Relaxed structures: Fm-3m Au(111) on P6/mmm LaCu2(0001)

9 cells of Au(111) on 4 of LaCu2(0001), with [1-10] along [11-20]; the film is strained by −1.8% and −1.8% in the plane and +2.4% along its normal. The learned potential PET-MAD placed the film on the substrate, for up to three pairs of terminations. DFT then relaxed up to 6 Å on each side of the interface, with the rest of the substrate held and the rest of the film rigid, and the same atoms of each slab alone.

The interface (Au45Cu24La12), relaxed in r2SCAN+rVV10:
81
Lattice="8.5666 0 0 -4.2833 7.4189 0 0 0 34.56" pbc="T T F"
La 2.144 3.703 6.527
La 6.427 3.703 6.527
La 0.002 7.413 6.527
La 4.285 7.413 6.527
Cu 2.146 1.233 8.16
Cu 6.429 1.233 8.16
Cu 0.002 2.469 8.162
Cu 4.286 2.469 8.162
Cu 0.004 4.942 8.16
Cu 4.288 4.942 8.16
Cu -2.139 6.179 8.162
Cu 2.144 6.179 8.162
La 2.135 3.703 10.119
La 6.418 3.703 10.119
La -0.007 7.413 10.119
La 4.277 7.413 10.119
Cu -2.149 6.179 11.898
Cu 2.139 1.242 11.95
Cu 0.009 4.934 11.959
Cu 4.271 4.934 11.951
Cu -0.018 2.468 12.064
Cu 4.282 2.467 12.054
Cu 2.131 6.19 12.064
Cu 6.425 1.23 12.168
La 2.13 3.714 13.938
La -2.144 3.831 13.915
La -4.173 7.353 13.92
La -0.109 7.355 13.914
Cu 6.428 1.234 15.596
Cu -0.017 2.462 15.709
Cu 4.316 2.453 15.738
Cu 2.143 6.202 15.708
Cu 2.133 1.348 16.088
Cu 0.095 4.89 16.081
Cu 4.183 4.896 16.09
Cu -2.139 6.181 16.272
Au 4.525 0.128 16.974
Au 8.338 0.133 16.971
Au 6.434 3.436 16.977
Au 3.592 2.876 18.143
Au 0.666 2.856 18.158
Au 2.146 5.424 18.16
Au 2.156 0.422 18.487
Au 5 5.346 18.488
Au -0.704 5.355 18.483
Au -0.767 2.069 20.516
Au 4.991 2.07 20.527
Au 2.114 7.058 20.517
Au 2.112 2.106 20.684
Au -2.164 4.497 20.735
Au 0.714 4.54 20.692
Au 3.52 4.546 20.685
Au -3.643 7.055 20.733
Au -0.688 7.053 20.733
Au 0.66 1.272 23.085
Au 3.516 1.272 23.085
Au 6.371 1.272 23.085
Au -0.768 3.745 23.085
Au 2.088 3.745 23.085
Au 4.944 3.745 23.085
Au -2.195 6.218 23.085
Au 0.66 6.218 23.085
Au 3.516 6.218 23.085
Au 2.088 0.443 25.521
Au 4.944 0.443 25.521
Au 7.799 0.443 25.521
Au 0.66 2.916 25.521
Au 3.516 2.916 25.521
Au 6.371 2.916 25.521
Au -0.768 5.389 25.521
Au 2.088 5.389 25.521
Au 4.944 5.389 25.521
Au -0.766 2.093 28.02
Au 2.089 2.093 28.02
Au 4.945 2.093 28.02
Au -2.194 4.566 28.02
Au 0.662 4.566 28.02
Au 3.517 4.566 28.02
Au -3.622 7.039 28.02
Au -0.766 7.039 28.02
Au 2.089 7.039 28.02

The strained slab of Fm-3m Au(111) alone (Au45), relaxed in r2SCAN+rVV10:
45
Lattice="8.5666 0 0 -4.2833 7.4189 0 0 0 23.04" pbc="T T F"
Au 2.225 0.402 6.654
Au 5.08 0.402 6.654
Au 7.936 0.402 6.654
Au 0.797 2.875 6.654
Au 3.653 2.875 6.654
Au 6.508 2.875 6.654
Au -0.631 5.347 6.654
Au 2.225 5.348 6.654
Au 5.081 5.348 6.654
Au -0.662 2.049 9.104
Au 2.194 2.048 9.104
Au 5.049 2.049 9.104
Au -2.09 4.522 9.104
Au 0.766 4.521 9.104
Au 3.621 4.521 9.104
Au -3.518 6.994 9.104
Au -0.662 6.994 9.104
Au 2.193 6.995 9.104
Au 0.713 1.239 11.525
Au 3.569 1.239 11.525
Au 6.424 1.239 11.525
Au -0.715 3.712 11.525
Au 2.141 3.712 11.525
Au 4.996 3.712 11.525
Au -2.143 6.185 11.525
Au 0.713 6.185 11.525
Au 3.569 6.185 11.525
Au 2.141 0.409 13.961
Au 4.996 0.409 13.961
Au 7.852 0.409 13.961
Au 0.713 2.882 13.961
Au 3.569 2.882 13.961
Au 6.424 2.882 13.961
Au -0.715 5.355 13.961
Au 2.141 5.355 13.961
Au 4.996 5.355 13.961
Au -0.713 2.059 16.459
Au 2.142 2.059 16.459
Au 4.998 2.059 16.459
Au -2.141 4.532 16.459
Au 0.714 4.532 16.459
Au 3.57 4.532 16.459
Au -3.569 7.005 16.459
Au -0.713 7.005 16.459
Au 2.142 7.005 16.459

The interface (Au45Cu24La12), relaxed in r2SCAN+rVV10:
81
Lattice="8.5666 0 0 -4.2833 7.4189 0 0 0 35.84" pbc="T T F"
Cu 2.147 1.245 7.016
Cu 6.431 1.245 7.016
Cu 0.005 2.481 7.013
Cu 4.288 2.481 7.013
Cu 0.006 4.955 7.016
Cu 4.289 4.955 7.016
Cu -2.137 6.191 7.013
Cu 2.147 6.191 7.013
La 0.006 0.005 8.772
La 4.289 0.005 8.772
La -2.136 3.714 8.772
La 2.148 3.714 8.772
Cu 2.143 1.24 10.695
Cu 6.426 1.24 10.695
Cu -0.001 2.476 10.697
Cu 4.282 2.476 10.697
Cu 0.001 4.949 10.695
Cu 4.284 4.949 10.695
Cu -2.143 6.186 10.697
Cu 2.141 6.186 10.697
La 2.142 3.714 12.542
La 0 0.004 12.557
La 4.281 0.003 12.557
La -2.142 3.716 12.558
Cu 2.149 1.229 14.473
Cu 6.442 1.234 14.486
Cu -0.003 2.477 14.466
Cu 4.287 2.48 14.455
Cu 0.009 4.949 14.465
Cu 4.301 4.959 14.488
Cu -2.155 6.196 14.511
Cu 2.147 6.197 14.478
La -2.13 3.705 16.337
La 2.168 3.705 16.298
La 0.011 7.417 16.332
La -0.003 0.041 16.372
Au 4.373 2.349 18.582
Au 0.107 4.803 18.587
Au -1.306 2.309 18.94
Au 1.51 2.279 18.893
Au 2.981 4.833 18.969
Au -1.357 7.262 19.022
Au 1.549 7.269 18.963
Au -2.76 4.826 19.059
Au -4.189 7.263 19.273
Au 1.427 4.026 21.343
Au 2.874 1.57 21.404
Au 5.696 1.568 21.363
Au -1.409 4.023 21.423
Au 4.282 4.006 21.431
Au 0.011 6.495 21.415
Au 0 1.585 21.501
Au -2.827 6.491 21.549
Au 2.828 6.493 21.514
Au 1.352 0.776 23.849
Au 4.207 0.776 23.849
Au 7.063 0.776 23.849
Au -0.076 3.249 23.849
Au 2.78 3.249 23.849
Au 5.635 3.249 23.849
Au -1.504 5.722 23.849
Au 1.352 5.722 23.849
Au 4.207 5.722 23.849
Au 1.352 2.42 26.286
Au 4.207 2.42 26.286
Au 7.063 2.42 26.286
Au -0.076 4.893 26.286
Au 2.78 4.893 26.286
Au 5.635 4.893 26.286
Au -1.504 7.366 26.286
Au 1.352 7.366 26.286
Au 4.207 7.366 26.286
Au -0.075 1.597 28.784
Au 2.781 1.597 28.784
Au 5.637 1.597 28.784
Au -1.502 4.07 28.784
Au 1.353 4.07 28.784
Au 4.209 4.07 28.784
Au -2.93 6.543 28.784
Au -0.075 6.543 28.784
Au 2.781 6.543 28.784
